Relaxed structures: amorphous SiO2/HfO2 with an oxide layer of 75% Ga and 25% Po

Each slab has the added oxide between SiO2 below and HfO2 above. Learned potentials melted, quenched and relaxed it. DFT then relaxed only its middle, for up to 12 steps.

A slab (Ga6Hf24O109Po2Si24), relaxed in r2SCAN:
165
Lattice="10.5 0 0 0 10.5 0 0 0 29" pbc="T T F"
O 8.751 1.072 5.251
O 0.899 1.515 5.367
O 9.747 3.645 5.458
O 7.981 8.925 5.528
O 6.188 0.344 5.728
O 9.071 6.394 5.735
O 3.649 1.097 5.782
Si 9.928 2.061 5.838
Si 7.746 10.481 5.968
O 7.373 4.471 6.107
Si 8.949 4.845 6.24
Si 2.13 1.106 6.366
Si 8.864 7.868 6.41
O 10.311 8.581 6.489
Si 5.07 1.144 6.581
O 5.533 2.681 6.747
O 1.906 10.106 6.943
Si 6.373 3.944 7.258
O 9.815 1.931 7.467
O 2.064 2.247 7.499
O 8.029 0.079 7.574
O 5.334 5.141 7.598
Si 0.784 9.171 7.626
O 9.45 4.824 7.797
O 8.181 7.773 7.895
O 4.922 0.519 8.081
O 1.421 7.861 8.311
Si 9.256 0.728 8.406
O 7.304 3.575 8.551
O 10.433 10.126 8.638
O 3.167 4.187 8.748
Si 4.35 5.271 8.867
O 3.718 6.763 8.946
Si 2.384 2.801 8.963
Si 8.518 4.491 9.088
Si 2.297 7.216 9.52
Si 8.006 7.423 9.464
Si 4.597 0.84 9.633
O 7.873 5.845 9.646
O 3.316 1.79 9.768
O 8.774 1.062 9.89
O 1.092 2.962 9.893
O 5.171 5.023 10.178
O 1.418 6.032 10.223
O 4.137 9.9 10.157
O 9.268 3.866 10.326
O 6.692 7.945 10.296
O 9.301 7.939 10.305
O 5.736 1.504 10.546
O 2.73 7.98 10.937
Si 0.055 3.285 11.072
Si 9.025 0.86 11.49
Si 3.74 9.172 11.513
Ga 5.657 4.898 11.841
O 10.099 1.986 11.909
Si 6.474 7.894 11.925
Si 9.407 8.387 11.864
O 9.76 9.965 11.909
Si 6.302 1.991 12.012
O 6.797 3.531 12.006
O 7.574 0.967 12.182
O 0.6 4.309 12.2
O 5.164 8.793 12.226
Po 1.622 6.035 12.28
O 2.822 9.973 12.542
O 0.08 7.513 12.616
O 7.93 8.259 12.557
O 6.084 6.49 12.694
O 4.06 4.929 12.909
O 5.145 1.912 13.165
O 3.104 7.421 13.827
Ga 4.292 3.326 13.947
Po 1.946 9.086 14.208
Ga 4.696 6.279 14.298
O 2.608 2.906 14.394
O 8.013 1.944 14.555
O 10.481 3.08 14.672
O 1.341 5.255 14.893
Si 1.426 3.611 15.198
O 5.073 4.508 15.224
O 3 10.463 15.152
Si 9.006 2.972 15.259
O 8.313 4.457 15.556
O 5.349 7.238 15.672
O 9.093 9.764 15.95
Hf 7.708 0.603 16.073
Ga 0.767 6.425 16.138
O 1.642 8.044 16.197
O 5.748 1.929 16.262
O 9.38 6.867 16.299
O 6.142 9.743 16.305
Hf 4.457 0.288 16.363
O 9.084 2.219 16.705
O 1.603 3.347 16.779
Si 8.519 5.537 16.767
Hf 5.812 3.758 17.006
Ga 9.281 8.607 17.325
O 7.036 5.809 17.44
Hf 5.694 7.914 17.463
O 3.906 9.195 17.573
O 9.377 4.849 17.95
O 1.139 6.159 17.898
O 3.772 1.186 17.991
O 7.664 0.712 18.109
O 4.277 3.869 18.194
O 4.033 6.767 18.201
O 7.68 8.438 18.245
Hf 2.25 7.903 18.259
O 0.506 1.432 18.531
Hf 2.266 2.454 18.45
O 7.184 3.39 18.526
O 0.175 8.896 18.486
Hf 9.043 2.185 18.715
O 5.549 8.937 19.466
O 2.079 4.02 19.625
Hf 7.719 5.04 19.614
Hf 0.373 5.2 19.568
Hf 3.868 5.312 19.573
Hf 4.028 10.359 19.601
O 2.278 9.282 19.701
Hf 7.245 10.031 19.666
Ga 0.605 10.347 19.697
O 9.387 3.667 20.047
O 5.832 5.818 20.022
O 9.199 0.633 20.099
O 5.789 0.905 20.108
O 9.243 6.35 20.103
O 2.198 6.508 20.075
O 2.457 1.233 20.151
O 0.531 5.092 21.737
O 4.023 5.085 21.734
O 7.524 5.086 21.732
O 0.523 10.341 21.732
O 4.025 10.337 21.73
O 7.529 10.335 21.73
O 0.526 2.369 21.923
O 4.026 2.362 21.927
O 7.528 2.362 21.926
O 0.528 7.618 21.926
O 4.026 7.611 21.928
O 7.528 7.612 21.927
Hf 5.775 1.249 22.214
Hf 9.278 1.25 22.215
Hf 2.274 1.251 22.212
Hf 2.276 6.499 22.221
Hf 5.776 6.498 22.217
Hf 9.278 6.501 22.216
Hf 0.527 3.835 23.318
Hf 4.025 3.834 23.317
Hf 7.527 3.833 23.315
Hf 0.527 9.088 23.316
Hf 4.027 9.085 23.314
Hf 7.528 9.085 23.315
O 2.274 2.686 23.741
O 5.777 2.686 23.74
O 9.278 2.686 23.743
O 2.276 5.129 23.697
O 5.775 5.127 23.69
O 9.274 5.128 23.687
O 2.276 7.939 23.744
O 5.777 7.937 23.741
O 9.278 7.936 23.743
O 2.275 10.38 23.685
O 5.776 10.378 23.686
O 9.275 10.378 23.69

A slab (Ga6Hf24O109Po2Si24), relaxed in r2SCAN:
165
Lattice="10.5 0 0 0 10.5 0 0 0 29" pbc="T T F"
O 8.5 3.417 5.049
O 6.526 1.433 5.567
Si 7.221 2.867 5.968
O 3.839 0.305 6.137
O 5.876 3.805 6.181
Si 9.366 3.855 6.438
Si 5.399 0.698 6.533
O 9.153 5.465 6.59
O 0.466 3.497 6.658
O 6.089 9.77 6.801
O 1.533 9.385 6.988
Si 2.679 0.043 7.285
O 8.234 2.994 7.321
O 3.312 3.668 7.281
O 7.688 7.738 7.379
O 1.906 1.447 7.516
Si 4.943 3.433 7.492
Si 1.785 3.06 7.583
O 5.182 1.82 7.724
Si 8.811 6.591 7.711
O 10.291 7.312 7.904
Si 6.584 8.789 7.968
Si 1.046 8.331 8.167
O 2.461 7.602 8.61
O 5.242 8.067 8.591
O 3.459 9.999 8.63
O 5.672 4.279 8.671
O 8.081 5.749 8.909
O 7.314 9.8 9.017
O 1.367 3.552 9.08
Si 3.756 8.474 9.162
O 0.505 9.265 9.381
Si 6.778 5.038 9.55
O 5.994 6.124 10.483
O 7.435 3.972 10.563
Si 7.556 9.905 10.589
Si 1.567 3.486 10.743
O 10.443 7.096 10.655
O 3.831 8.393 10.761
Si 10.424 8.71 10.793
O 7.776 0.94 11.021
O 8.871 9.082 11.011
O 1.391 5.031 11.173
O 3.015 3.05 11.317
O 6.29 9.272 11.331
O 0.546 2.585 11.676
Si 0.257 5.975 11.764
Si 4.9 8.739 11.931
Si 8.036 4.35 12.003
O 9.416 5.131 12.024
Si 5.641 5.925 12.054
O 0.773 9.1 12.118
O 4.505 4.866 12.278
Si 8.132 1.382 12.532
O 8.153 2.968 12.743
Si 3.672 3.559 12.743
O 5.295 7.354 12.713
O 7.002 5.359 12.78
O 9.599 0.857 12.949
O 4.256 9.795 12.92
O 0.637 6.703 13.148
Si 0.287 1.967 13.189
O 4.687 2.353 13.155
O 6.939 0.902 13.495
Si 0.648 8.296 13.55
O 1.568 1.202 13.877
O 2.677 4.059 13.899
Si 5.828 1.865 14.194
O 9.69 8.63 14.229
O 10.252 2.949 14.354
Po 8.139 7.197 14.513
O 1.842 8.589 14.553
Ga 4.233 9.828 14.671
O 6.402 3.192 14.891
O 5.223 0.814 15.291
O 7.261 8.812 15.429
Si 1.928 1.158 15.471
O 4.427 8.254 15.627
Ga 2.562 4.274 15.741
O 9.395 6.29 15.71
O 2.933 10.424 15.852
O 2.937 2.345 15.962
O 6.642 6.34 16
Ga 2.631 8.008 16.122
Hf 9.682 2.861 16.278
O 1.945 6.335 16.341
O 0.6 0.948 16.419
O 8.292 1.357 16.358
O 0.867 4.064 16.547
Hf 6.284 4.339 16.468
O 4.235 4.809 16.555
Po 8.834 9.947 16.605
Ga 0.213 6.546 16.95
O 8.265 4.157 17.037
Hf 5.899 8.003 17.008
Hf 4.362 1.174 17.24
O 5.718 2.598 17.565
O 10.317 8.274 17.678
O 5.294 9.954 17.687
O 2.445 8.694 17.861
O 7.515 9.009 17.983
O 2.716 0.869 18.348
O 10.093 2.74 18.311
O 2.748 3.564 18.368
O 4.706 7.146 18.367
Ga 0.94 4.16 18.516
O 10.302 5.616 18.523
Hf 1.107 10.184 18.452
O 6.216 4.789 18.574
Hf 4.12 5.13 18.608
O 9.602 10.488 18.649
Ga 8.421 5.031 18.75
O 8.135 6.71 19.322
O 2.606 6.064 19.474
O 4.863 1.305 19.584
O 7.504 1.27 19.642
Hf 6.226 2.901 19.61
Hf 9.345 8.149 19.578
Hf 6.218 10.127 19.557
Hf 3.003 7.934 19.668
Hf 9.53 1.8 19.911
Hf 2.69 2.237 19.892
O 0.965 1.018 20.059
O 8.177 3.709 20.105
O 1.063 8.828 20.082
O 4.443 3.81 20.244
O 1.085 3.596 20.301
O 4.556 9.14 20.272
O 7.934 9.271 20.367
O 2.755 2.559 21.899
O 6.251 2.563 21.902
O 9.757 2.566 21.898
O 2.756 7.811 21.891
O 6.256 7.814 21.895
O 9.756 7.816 21.899
O 2.755 5.085 22.087
O 6.257 5.089 22.09
O 9.755 5.093 22.096
O 2.757 10.337 22.093
O 6.258 10.342 22.088
O 9.757 10.342 22.085
Hf 1.003 3.974 22.381
Hf 4.506 3.97 22.381
Hf 8.007 3.977 22.383
Hf 1.006 9.225 22.377
Hf 4.508 9.224 22.377
Hf 8.007 9.225 22.378
Hf 2.757 1.308 23.484
Hf 6.257 1.307 23.483
Hf 9.758 1.309 23.48
Hf 2.757 6.558 23.474
Hf 6.257 6.561 23.478
Hf 9.757 6.563 23.484
O 1.008 7.853 23.85
O 4.505 7.853 23.849
O 1.005 0.159 23.906
O 4.509 0.161 23.905
O 8.008 0.16 23.905
O 1.002 2.601 23.856
O 4.502 2.603 23.86
O 8.008 2.601 23.853
O 1.008 5.412 23.907
O 4.506 5.412 23.901
O 8.004 5.413 23.912
O 8.006 7.855 23.851

A slab (Ga6Hf24O109Po2Si24), relaxed in r2SCAN:
165
Lattice="10.5 0 0 0 10.5 0 0 0 29" pbc="T T F"
O 1.021 2.878 5.432
O 8.848 3.365 5.412
O 9.662 0.844 5.562
O 3.728 3.622 5.597
O 1.872 5.429 5.619
O 8.555 5.945 5.641
O 8.934 8.699 5.559
O 5.6 1.878 5.9
O 6.349 4.383 5.894
Si 10.038 2.383 5.952
Si 2.183 3.877 6.027
Si 7.954 4.515 6.158
O 3.03 7.819 6.246
Si 5.149 3.364 6.346
Si 8.817 10.15 6.294
Si 9.135 7.288 6.361
O 4.617 9.996 6.414
O 7.244 10.468 6.411
O 0.26 7.228 6.538
Si 1.817 6.752 6.574
Si 5.798 0.552 6.79
Si 4.233 8.568 7.081
O 5.679 7.827 7.276
O 10.024 2.492 7.58
O 2.139 3.711 7.648
O 8.223 7.359 7.72
O 8.171 4.303 7.773
O 9.385 9.998 7.795
O 4.959 3.397 7.973
O 2.187 6.271 8.085
O 5.723 0.973 8.373
Si 6.803 7.678 8.445
Si 9.48 3.697 8.521
O 0.044 4.913 8.624
O 3.749 8.803 8.595
O 1.15 9.013 8.593
Si 1.66 4.864 8.68
Si 5.168 2.268 9.135
Si 10.202 9.527 9.076
O 6.438 6.448 9.426
O 6.842 8.957 9.432
Si 2.511 9.012 9.583
O 3.7 2.331 9.821
O 10.487 0.366 9.975
O 8.967 3.423 10.049
O 9.308 8.625 10.074
O 2.148 4.514 10.164
O 4.764 4.668 10.232
O 2.499 10.458 10.327
O 6.208 2.316 10.39
Si 3.499 3.74 10.587
Si 5.83 5.758 10.743
O 2.711 7.855 10.707
Si 7.886 9.168 10.652
O 7.754 0.214 11.076
Si 1.14 0.43 11.125
O 7.109 4.984 11.448
Si 8.305 3.879 11.47
Si 6.811 1.421 11.612
O 4.977 6.752 11.708
O 1.033 1.919 11.778
O 7.624 8.279 11.977
O 3.523 3.44 12.132
Si 3.569 7.56 12.072
O 0.943 9.793 12.24
O 7.853 2.507 12.273
O 9.479 4.329 12.529
O 5.734 0.926 12.685
O 3.984 8.91 12.842
O 2.588 6.685 13.031
Hf 0.201 2.889 13.276
Si 7.953 8.427 13.556
Ga 5.106 10.04 13.647
Si 3.209 3.668 13.653
O 1.639 4.21 13.813
O 9.316 9.093 13.979
Ga 0.502 9.761 13.963
O 4.218 4.728 14.279
O 7.72 6.973 14.288
O 6.627 9.139 14.283
O 0.487 1.08 14.437
O 3.28 2.243 14.378
Hf 1.492 6.378 14.651
O 1.581 8.489 14.964
Po 8.431 5.015 15.13
O 9.907 3.304 15.17
O 10.104 6.068 15.262
O 4.234 10.343 15.345
Ga 6.405 7.701 15.606
O 4.533 7.475 15.7
Ga 3.206 8.839 15.86
Hf 4.567 5.375 16.075
O 6.523 5.816 16.126
Hf 3.853 1.75 16.186
O 2.45 5.82 16.237
Hf 0.427 1.929 16.315
O 5.372 3.224 16.352
O 2.415 3.2 16.798
O 2.087 0.75 16.912
O 9.475 0.904 16.992
O 6.957 8.506 17.103
O 8.318 4.331 17.289
Ga 6.727 3.299 17.617
O 2.769 8.54 17.643
O 4.17 5.118 18.06
O 9.503 8.316 18.09
O 4.245 1.403 18.24
O 7.178 1.569 18.169
Hf 2.254 4.565 18.22
O 0.478 2.469 18.428
O 0.527 5.52 18.568
Hf 2.208 1.284 18.899
Hf 9.242 1.262 18.904
Hf 7.49 8.358 18.893
Po 0.699 8.462 19.02
Hf 9.273 4.902 19.084
Hf 4.139 8.316 19.171
O 0.514 10.482 19.206
O 6.004 3.576 19.315
O 5.748 6.99 19.26
O 5.747 9.68 19.287
Hf 5.739 1.144 19.462
Ga 5.244 5.223 19.575
O 8.306 6.53 19.648
O 8.654 3.104 19.707
O 2.751 3.17 19.662
O 3.002 6.757 19.744
O 8.242 10.158 19.703
O 3.048 10.07 19.756
O 4.418 1.402 21.314
O 9.665 1.399 21.295
O 4.416 4.9 21.314
O 9.666 4.894 21.299
O 4.419 8.396 21.313
O 9.666 8.4 21.297
O 1.89 1.398 21.501
O 7.137 1.395 21.498
O 1.892 4.894 21.504
O 7.137 4.897 21.492
O 1.893 8.399 21.503
O 7.138 8.395 21.489
Hf 3.008 3.146 21.8
Hf 8.255 3.146 21.776
Hf 3.009 6.647 21.797
Hf 8.256 6.646 21.776
Hf 3.007 10.149 21.796
Hf 8.255 10.146 21.775
Hf 0.414 1.396 22.884
Hf 5.673 1.394 22.896
Hf 0.418 4.893 22.886
Hf 5.674 4.896 22.893
Hf 0.417 8.397 22.884
Hf 5.675 8.393 22.891
O 9.622 10.152 23.25
O 1.565 3.143 23.321
O 4.379 3.15 23.273
O 6.822 3.147 23.309
O 9.623 3.145 23.251
O 1.564 6.646 23.313
O 4.378 6.647 23.273
O 6.822 6.646 23.307
O 9.624 6.647 23.251
O 1.563 10.146 23.317
O 4.378 10.149 23.268
O 6.821 10.14 23.31

A slab (Ga6Hf24O109Po2Si24), relaxed in r2SCAN:
165
Lattice="10.5 0 0 0 10.5 0 0 0 29" pbc="T T F"
O 0.058 4.29 5.226
O 0.013 8.662 5.218
O 9.067 2.102 5.334
O 8.322 10.027 5.296
O 1.52 6.485 5.468
O 8.272 7.332 5.491
O 6.614 1.457 5.615
O 2.605 4.09 5.591
O 2.578 8.879 5.557
O 8.034 4.657 5.688
Si 9.26 3.594 5.895
Si 1.286 8.006 5.946
Si 9.034 8.709 5.867
Si 8.101 0.973 5.97
Si 1.323 4.971 5.965
O 4.821 10.1 5.981
O 4.25 2.17 6.075
O 4.728 7.453 6.112
O 4.949 4.838 6.413
Si 3.943 8.838 6.408
Si 5.319 1.043 6.471
Si 3.852 3.66 6.503
Si 8.076 6.075 6.495
Si 5.199 6.271 7.118
O 6.773 6.34 7.379
O 9.481 3.463 7.512
O 9.126 8.83 7.492
O 8.233 0.871 7.593
O 1.112 4.947 7.593
O 9.29 6.03 7.576
O 1.049 8.034 7.558
O 3.565 8.89 7.987
O 5.707 0.946 8.061
O 3.523 3.583 8.063
Si 10.117 4.784 8.216
Si 10.39 8.672 8.494
O 4.507 6.543 8.565
Si 7.152 0.854 8.812
O 1.491 1.993 8.84
O 0.341 10.115 9.067
Si 3.803 7.863 9.166
Si 2.79 2.894 9.289
O 7.391 2.125 9.797
O 10.337 4.816 9.813
O 9.96 7.729 9.75
O 7.298 10.054 9.803
Si 0.69 0.968 9.866
O 2.411 7.605 9.929
O 3.761 1.964 10.2
O 2.327 4.094 10.234
O 4.776 8.652 10.165
O 9.815 1.562 10.505
Si 1.035 4.684 10.957
O 1.704 0.654 11.102
Si 8.399 2.118 11.083
Si 9.773 7.69 11.37
Si 7.453 9.794 11.399
Si 2.106 7.499 11.516
Si 3.134 1.315 11.561
O 1.677 5.976 11.736
Si 4.585 9.095 11.697
O 8.721 8.883 11.76
O 0.731 8.288 11.94
O 4.12 0.105 12.014
O 8.316 3.402 11.978
O 9.319 6.316 12.037
O 7.704 0.829 12.056
O 6.169 9.097 12.112
O 0.475 3.793 12.152
O 3.407 8.116 12.276
O 2.976 2.372 12.742
Ga 9.364 4.616 12.957
Ga 7.116 1.013 13.991
O 0.513 1.661 14.049
O 5.284 6.907 13.957
Hf 1.849 3.217 14.134
O 7.859 5.017 14.208
Po 7.246 7.207 14.184
O 0.102 4.571 14.424
O 7.195 9.779 14.426
O 5.781 2.183 14.524
Po 0.595 9.162 14.547
O 2.738 5.13 14.585
O 8.424 2.212 14.666
O 10.017 7.496 14.672
O 2.187 7.808 14.81
Si 9.87 1.576 15.178
Ga 6.952 3.623 15.165
Ga 4.287 5.951 15.176
Hf 1.017 6.016 15.423
O 9.473 10.469 15.375
O 3.028 2.582 15.687
O 5.659 4.917 15.851
Ga 4.644 1.455 15.975
O 7.153 7.729 16.098
Ga 3.018 8.671 16.332
Hf 7.82 9.742 16.43
O 3.755 10.347 16.445
O 0.059 2.073 16.515
O 1.098 9.318 16.53
O 6.329 0.553 16.646
O 3.782 6.974 16.688
O 1.297 4.516 16.835
O 7.11 3.24 16.977
O 0.368 6.718 17.203
Hf 2.709 3.347 17.701
O 4.514 2.088 17.792
Hf 6.318 4.96 17.809
O 8.476 0.744 17.865
O 8.888 8.674 17.863
O 8.207 5.721 18.082
O 4.072 4.858 18.16
O 2.931 8.711 18.262
Hf 10.236 1.525 18.41
Hf 6.744 1.71 18.413
Hf 0.608 8.359 18.408
O 2.027 1.575 18.497
Hf 10.299 5.096 18.517
Hf 3.553 0.187 18.649
O 9.463 3.337 18.598
Hf 3.785 6.727 18.812
O 5.86 6.864 18.821
O 5.501 0.207 19.233
Hf 7.96 7.445 19.151
O 6.323 3.651 19.342
O 1.481 4.053 19.335
O 0.391 10.166 19.251
O 9.936 7.129 19.585
O 1.922 6.949 19.697
O 7.55 1.378 20.383
O 2.907 10.068 20.528
O 10.228 1.77 20.595
O 9.919 5.029 20.717
O 7.644 6.142 20.803
O 4.227 5.356 20.919
O 7.816 8.973 20.859
O 5.131 8.731 21.001
Hf 1.02 0.18 21.2
Hf 0.734 3.525 21.165
Hf 5.718 3.838 21.186
Hf 6.16 0.076 21.268
O 5.024 1.916 21.341
Hf 0.626 6.787 21.422
O 0.168 8.756 21.537
O 2.047 2.076 21.692
Hf 6.298 7.26 21.948
Hf 8.718 1.761 22.111
O 7.352 3.256 22.232
O 1.662 4.982 22.171
Hf 8.507 5.069 22.328
Hf 3.506 8.896 22.404
O 6.229 5.332 22.634
O 2.21 7.31 22.63
Hf 8.891 9.04 22.569
O 10.039 0.312 22.721
Hf 3.517 5.569 22.734
O 7.54 0.218 22.776
Hf 3.633 1.667 22.774
O 9.814 3.45 22.753
O 9.59 6.729 22.814
O 2.311 10.459 22.933
O 4.824 10.477 22.894
O 3.964 3.617 23.248
O 4.595 7.282 23.167
O 7.357 8.018 23.341

A slab (Ga6Hf24O109Po2Si24), relaxed in r2SCAN:
165
Lattice="10.5 0 0 0 10.5 0 0 0 29" pbc="T T F"
O 4.976 3.59 5.365
O 7.311 4.863 5.416
O 5.118 6.359 5.425
O 6.064 8.851 5.477
O 5.819 0.955 5.566
O 8.28 0.032 5.697
O 0.345 1.408 5.744
O 8.697 2.614 5.671
O 3.318 1.573 5.843
Si 5.746 4.946 5.881
Si 4.845 2.131 6.117
O 3.46 8.271 6.08
Si 6.719 10.214 6.102
Si 9.296 1.217 6.247
Si 8.514 4.124 6.229
O 9.864 5.05 6.174
Si 5.002 7.804 6.155
Si 1.825 1.175 6.421
O 1.703 10.051 6.427
O 1.164 7.209 6.632
Si 2.095 8.552 6.907
Si 0.31 5.913 7.206
O 5.679 4.941 7.514
O 5.481 2.404 7.627
O 1.847 2.175 7.709
O 7.958 3.794 7.725
O 6.62 9.999 7.739
O 5.318 7.782 7.755
O 9.252 0.925 7.877
O 1.253 4.799 7.938
Si 6.4 3.652 8.198
O 9.771 6.56 8.231
O 2.117 8.838 8.505
Si 1.799 3.466 8.688
Si 5.643 9.071 8.688
O 8.858 8.914 8.905
O 4.357 10.012 9.006
Si 8.987 0.034 9.216
O 3.279 3.768 9.3
Si 9.441 7.506 9.482
Si 2.914 9.657 9.642
O 5.934 3.956 9.743
O 0.916 2.878 9.93
O 7.644 0.404 10.038
O 6.135 8.384 10.071
O 10.229 0.444 10.175
O 2.275 0.532 10.181
Si 4.407 4.402 10.276
O 8.366 6.605 10.298
O 4 5.992 10.404
O 0.207 7.769 10.471
Si 0.95 1.387 10.638
O 3.098 8.588 10.819
Si 3.448 7.138 11.427
Si 7.31 0.529 11.635
Si 6.053 8.43 11.691
O 4.502 3.832 11.798
O 6.969 2.04 11.899
Si 8.243 6.395 11.895
Si 0.549 7.458 12.045
O 2.023 6.659 12.095
O 6.056 10.008 12.05
O 1.001 1.679 12.237
O 7.403 5.097 12.342
O 4.793 7.556 12.308
Ga 6.277 3.597 12.365
O 7.345 7.701 12.389
O 9.761 6.525 12.53
O 8.58 10.461 12.456
O 0.692 8.793 12.921
Po 2.348 2.7 13.51
O 2.787 0.816 14.1
Ga 8.657 0.014 14.218
O 5.976 3.364 14.175
Hf 1.374 9.607 14.618
O 8.468 2.934 14.703
Po 6.225 6.186 14.694
O 7.023 0.775 14.84
O 10.245 0.639 14.893
O 4.293 5.896 14.912
O 2.913 8.481 14.901
O 0.905 3.351 14.974
Si 6.969 2.468 15.093
O 3.363 2.937 15.459
O 8.256 9.125 15.464
Ga 9.919 2.371 15.554
O 0.258 8.369 15.719
Ga 3.461 1.121 15.944
O 5.799 7.907 15.929
Ga 6.403 9.749 15.973
O 6.773 5.231 16.284
Hf 3.47 7.184 16.254
O 1.947 0.174 16.491
O 5.014 0.427 16.534
Ga 2.104 3.939 16.463
Si 9.43 8.609 16.562
O 6.644 2.598 16.663
O 2.193 5.7 16.816
O 9.724 2.246 17.417
O 8.822 7.413 17.451
O 4.058 8.657 17.636
O 9.777 9.843 17.637
O 1.801 2.657 17.751
O 4.585 6.122 17.838
O 6.819 9.679 17.831
O 4.486 2.753 17.926
Hf 5.873 4.364 17.924
Hf 0.758 0.896 17.977
Hf 6.055 1.26 18.278
Hf 6.027 7.693 18.311
O 6.978 5.874 18.77
O 7.015 3.141 19.003
O 2.287 0.644 19.268
Hf 8.882 2.641 19.349
Hf 3.19 2.676 19.42
Hf 8.832 6.42 19.359
O 2.208 7.745 19.43
Hf 3.304 9.325 19.383
Hf 8.623 9.602 19.394
O 7.676 0.882 19.467
Hf 3.214 5.977 19.467
O 2.145 4.388 19.621
O 9.615 4.516 19.682
O 7.446 8.048 19.743
O 4.798 0.893 19.779
O 10.164 0.979 19.784
O 4.713 4.436 19.83
O 4.826 7.933 19.902
O 9.98 8.006 19.883
O 3.619 2.682 21.493
O 8.87 2.678 21.492
O 3.622 6.175 21.488
O 8.869 6.179 21.488
O 3.619 9.691 21.485
O 8.868 9.69 21.484
O 0.895 2.68 21.691
O 6.145 2.676 21.682
O 0.892 6.177 21.685
O 6.143 6.173 21.689
O 0.892 9.681 21.681
O 6.142 9.676 21.685
Hf 5.026 0.927 21.974
Hf 10.276 0.93 21.976
Hf 5.027 4.423 21.979
Hf 10.278 4.426 21.98
Hf 5.032 7.925 21.975
Hf 10.28 7.93 21.972
Hf 2.363 2.678 23.079
Hf 7.61 2.674 23.074
Hf 2.364 6.177 23.07
Hf 7.615 6.173 23.073
Hf 2.363 9.681 23.069
Hf 7.615 9.678 23.07
O 3.652 0.93 23.447
O 8.901 0.926 23.449
O 8.902 4.429 23.448
O 3.656 7.93 23.441
O 8.906 7.931 23.441
O 1.21 0.927 23.503
O 6.459 0.927 23.5
O 1.214 4.431 23.506
O 3.654 4.428 23.451
O 6.462 4.422 23.504
O 1.217 7.929 23.494
O 6.467 7.925 23.5
